Relaxed crystal structures

Be2W3P4N12 (Cmcm), relaxed in r2SCAN+rVV10:
{"group": "Cmcm", "cell": {"a": 8.498, "b": 4.906, "c": 19.512}, "sites": [["W", "4c", 0, 0.0078, 0.25], ["W", "8g", 0.3366, -0.0021, 0.25], ["N", "8f", 0, 0.3346, 0.1852], ["N", "16h", 0.3334, 0.3345, 0.1847], ["Be", "8f", 0, 0.3346, 0.0991], ["P", "16h", 0.3334, 0.3346, 0.1001], ["N", "8f", 0, 0.6932, 0.0749], ["N", "16h", 0.1793, 0.1554, 0.0752]]}
